Relaxed structures: Fm-3m CaS(100) on F-43m TiCoSb(110)

6 cells of CaS(100) on 4 of TiCoSb(110), with [001] along [001]; the film is strained by +2.7% and −3.1% in the plane and +0.4% along its normal. The learned potential PET-MAD placed the film on the substrate, for up to three pairs of terminations. DFT then relaxed up to 6 Å on each side of the interface, with the rest of the substrate held and the rest of the film rigid, and the same atoms of each slab alone.

The interface (42 Ca, 44 Co, 42 S, 44 Sb and 44 Ti atoms), relaxed in r2SCAN+rVV10:
216
Lattice="0 5.8395 0 -16.5167 0 0 0 0 53.76" pbc="T T F"
Sb -12.391 2.806 6.63
Sb -8.262 2.806 6.63
Sb -4.133 2.806 6.63
Sb -0.004 2.806 6.63
Ti -12.389 5.751 6.943
Ti -8.26 5.751 6.943
Ti -4.13 5.751 6.943
Ti -0.001 5.751 6.943
Co -14.456 4.296 6.976
Co -10.327 4.296 6.976
Co -6.198 4.296 6.976
Co -2.069 4.296 6.976
Ti -14.451 2.919 8.788
Ti -10.322 2.919 8.788
Ti -6.192 2.919 8.788
Ti -2.063 2.919 8.788
Co -12.39 1.406 8.857
Co -8.261 1.406 8.857
Co -4.132 1.406 8.857
Co -0.003 1.406 8.857
Sb -14.454 5.836 8.904
Sb -10.325 5.836 8.904
Sb -6.196 5.836 8.904
Sb -2.067 5.836 8.904
Sb -12.389 2.91 10.895
Sb -8.26 2.91 10.895
Sb -4.131 2.91 10.895
Sb -0.002 2.91 10.895
Co -14.454 4.369 10.946
Co -10.325 4.369 10.946
Co -6.195 4.369 10.946
Co -2.066 4.369 10.946
Ti -12.386 5.83 10.934
Ti -8.257 5.83 10.934
Ti -4.128 5.83 10.934
Ti 0.001 5.83 10.934
Sb -14.452 0 12.97
Sb -10.323 0 12.97
Sb -6.194 0 12.97
Sb -2.065 0 12.97
Co -12.387 1.46 12.97
Co -8.258 1.46 12.97
Co -4.129 1.46 12.97
Co 0 1.46 12.97
Ti -14.452 2.92 12.97
Ti -10.323 2.92 12.97
Ti -6.194 2.92 12.97
Ti -2.065 2.92 12.97
Ti -12.387 0 15.035
Ti -8.258 0 15.035
Ti -4.129 0 15.035
Ti 0 0 15.035
Sb -12.387 2.92 15.035
Sb -8.258 2.92 15.035
Sb -4.129 2.92 15.035
Sb 0 2.92 15.035
Co -14.452 4.38 15.035
Co -10.323 4.38 15.035
Co -6.194 4.38 15.035
Co -2.065 4.38 15.035
Sb -14.452 0 17.1
Sb -10.323 0 17.1
Sb -6.194 0 17.1
Sb -2.065 0 17.1
Co -12.387 1.46 17.1
Co -8.258 1.46 17.1
Co -4.129 1.46 17.1
Co 0 1.46 17.1
Ti -14.452 2.92 17.1
Ti -10.323 2.92 17.1
Ti -6.194 2.92 17.1
Ti -2.065 2.92 17.1
Ti -12.387 0 19.164
Ti -8.258 0 19.164
Ti -4.129 0 19.164
Ti 0 0 19.164
Sb -12.387 2.92 19.164
Sb -8.258 2.92 19.164
Sb -4.129 2.92 19.164
Sb 0 2.92 19.164
Co -14.452 4.38 19.164
Co -10.323 4.38 19.164
Co -6.194 4.38 19.164
Co -2.065 4.38 19.164
Sb -14.452 0 21.229
Sb -10.323 0 21.229
Sb -6.194 0 21.229
Sb -2.065 0 21.229
Co -12.387 1.46 21.229
Co -8.258 1.46 21.229
Co -4.129 1.46 21.229
Co 0 1.46 21.229
Ti -14.452 2.92 21.229
Ti -10.323 2.92 21.229
Ti -6.194 2.92 21.229
Ti -2.065 2.92 21.229
Co -6.194 4.337 23.235
Ti -16.511 0.019 23.329
Ti -12.393 0.019 23.329
Sb -12.387 2.938 23.292
Sb -8.276 2.908 23.271
Sb -4.111 2.908 23.271
Sb 0 2.938 23.292
Co -10.34 4.392 23.309
Co -2.047 4.392 23.309
Ti -8.277 5.815 23.268
Ti -4.11 5.815 23.268
Co -14.452 4.422 23.364
Co -8.261 1.369 25.257
Co -4.126 1.369 25.257
Ti -6.194 2.867 25.281
Sb -6.194 5.818 25.253
Sb -10.336 0.011 25.395
Sb -2.051 0.011 25.395
Co -12.377 1.508 25.375
Co -0.01 1.509 25.375
Ti -10.291 2.946 25.376
Ti -2.096 2.946 25.376
Ti -14.452 3.017 25.36
Sb -14.452 0.098 25.462
Co -6.194 4.241 27.14
Sb -16.474 3.148 27.338
Sb -12.43 3.148 27.338
Sb -8.209 2.683 27.36
Sb -4.178 2.683 27.36
Ti -8.196 5.614 27.352
Ti -4.191 5.614 27.352
Ti -12.332 0.312 27.534
Ti -0.055 0.312 27.534
Co -10.164 4.407 27.453
Co -2.223 4.407 27.453
Co -14.453 4.837 27.736
S -9.049 4.685 29.747
S -3.336 4.686 29.747
Ca -14.451 1.518 29.946
Ca -6.193 4.297 29.988
S -11.72 1.201 30.095
S -0.665 1.201 30.096
S -14.451 4.441 30.073
S -6.192 1.367 30.226
Ca -8.974 1.595 30.162
Ca -3.411 1.595 30.161
Ca -11.747 4.237 30.177
Ca -0.638 4.238 30.178
Ca -11.726 1.395 32.909
Ca -0.659 1.395 32.909
S -14.451 1.471 32.892
S -8.967 1.519 32.934
Ca -6.192 1.457 32.922
S -3.418 1.519 32.934
S -11.679 4.312 32.942
S -0.706 4.312 32.942
Ca -14.451 4.385 32.889
Ca -8.94 4.445 32.909
S -6.192 4.369 32.872
Ca -3.445 4.445 32.909
Ca -14.451 1.458 35.75
S -11.698 1.458 35.75
Ca -8.945 1.458 35.75
S -6.192 1.458 35.75
Ca -3.44 1.458 35.75
S -0.687 1.458 35.75
S -14.451 4.377 35.75
Ca -11.698 4.377 35.75
S -8.945 4.377 35.75
Ca -6.192 4.377 35.75
S -3.44 4.377 35.75
Ca -0.687 4.377 35.75
S -14.451 1.458 38.603
Ca -11.698 1.458 38.603
S -8.945 1.458 38.603
Ca -6.192 1.458 38.603
S -3.44 1.458 38.603
Ca -0.687 1.458 38.603
Ca -14.451 4.377 38.603
S -11.698 4.377 38.603
Ca -8.945 4.377 38.603
S -6.192 4.377 38.603
Ca -3.44 4.377 38.603
S -0.687 4.377 38.603
Ca -14.451 1.458 41.456
S -11.698 1.458 41.456
Ca -8.945 1.458 41.456
S -6.192 1.458 41.456
Ca -3.44 1.458 41.456
S -0.687 1.458 41.456
S -14.451 4.377 41.456
Ca -11.698 4.377 41.456
S -8.945 4.377 41.456
Ca -6.192 4.377 41.456
S -3.44 4.377 41.456
Ca -0.687 4.377 41.456
S -14.45 1.457 44.281
Ca -11.697 1.459 44.316
S -8.944 1.457 44.281
Ca -6.191 1.459 44.316
S -3.438 1.457 44.281
Ca -0.685 1.459 44.316
Ca -14.449 4.379 44.316
S -11.697 4.377 44.281
Ca -8.944 4.379 44.316
S -6.191 4.377 44.281
Ca -3.438 4.379 44.316
S -0.686 4.377 44.281
Ca -14.447 1.456 47.076
Ca -8.942 1.456 47.076
Ca -3.436 1.456 47.076
Ca -11.695 4.376 47.076
Ca -6.189 4.376 47.076
Ca -0.683 4.376 47.076
S -11.694 1.458 47.16
S -6.189 1.458 47.16
S -0.683 1.458 47.16
S -14.447 4.377 47.16
S -8.941 4.377 47.16
S -3.436 4.377 47.16

The strained slab of Fm-3m CaS(100) alone (42 Ca and 42 S atoms), relaxed in r2SCAN+rVV10:
84
Lattice="0 5.8395 0 -16.5167 0 0 0 0 30.24" pbc="T T F"
S -11.698 1.458 6.561
S -6.192 1.458 6.561
S -0.687 1.458 6.561
S -14.451 4.378 6.561
S -8.945 4.378 6.561
S -3.44 4.378 6.561
Ca -14.451 1.457 6.656
Ca -8.945 1.457 6.656
Ca -3.44 1.457 6.656
Ca -11.698 4.377 6.656
Ca -6.193 4.377 6.656
Ca -0.687 4.377 6.656
S -14.452 1.458 9.436
Ca -11.699 1.458 9.414
S -8.946 1.458 9.436
Ca -6.193 1.458 9.414
S -3.441 1.458 9.436
Ca -0.688 1.458 9.414
Ca -14.452 4.378 9.414
S -11.699 4.378 9.436
Ca -8.946 4.378 9.414
S -6.193 4.378 9.436
Ca -3.441 4.378 9.414
S -0.688 4.378 9.436
Ca -14.452 1.459 12.267
S -11.7 1.459 12.267
Ca -8.947 1.459 12.267
S -6.194 1.459 12.267
Ca -3.441 1.459 12.267
S -0.688 1.459 12.267
S -14.452 4.379 12.267
Ca -11.7 4.379 12.267
S -8.947 4.379 12.267
Ca -6.194 4.379 12.267
S -3.441 4.379 12.267
Ca -0.688 4.379 12.267
S -14.452 1.459 15.12
Ca -11.7 1.459 15.12
S -8.947 1.459 15.12
Ca -6.194 1.459 15.12
S -3.441 1.459 15.12
Ca -0.688 1.459 15.12
Ca -14.452 4.379 15.12
S -11.7 4.379 15.12
Ca -8.947 4.379 15.12
S -6.194 4.379 15.12
Ca -3.441 4.379 15.12
S -0.688 4.379 15.12
Ca -14.452 1.459 17.973
S -11.7 1.459 17.973
Ca -8.947 1.459 17.973
S -6.194 1.459 17.973
Ca -3.441 1.459 17.973
S -0.688 1.459 17.973
S -14.452 4.379 17.973
Ca -11.7 4.379 17.973
S -8.947 4.379 17.973
Ca -6.194 4.379 17.973
S -3.441 4.379 17.973
Ca -0.688 4.379 17.973
S -14.451 1.459 20.798
Ca -11.698 1.46 20.833
S -8.946 1.459 20.798
Ca -6.192 1.46 20.833
S -3.44 1.459 20.798
Ca -0.687 1.46 20.833
Ca -14.451 4.38 20.833
S -11.698 4.379 20.798
Ca -8.945 4.38 20.833
S -6.193 4.379 20.798
Ca -3.44 4.38 20.833
S -0.687 4.379 20.798
Ca -14.449 1.458 23.593
Ca -8.943 1.458 23.593
Ca -3.438 1.458 23.593
Ca -11.696 4.377 23.593
Ca -6.191 4.377 23.593
Ca -0.685 4.377 23.593
S -11.696 1.459 23.678
S -6.19 1.459 23.678
S -0.685 1.459 23.678
S -14.449 4.379 23.678
S -8.943 4.379 23.678
S -3.438 4.379 23.678
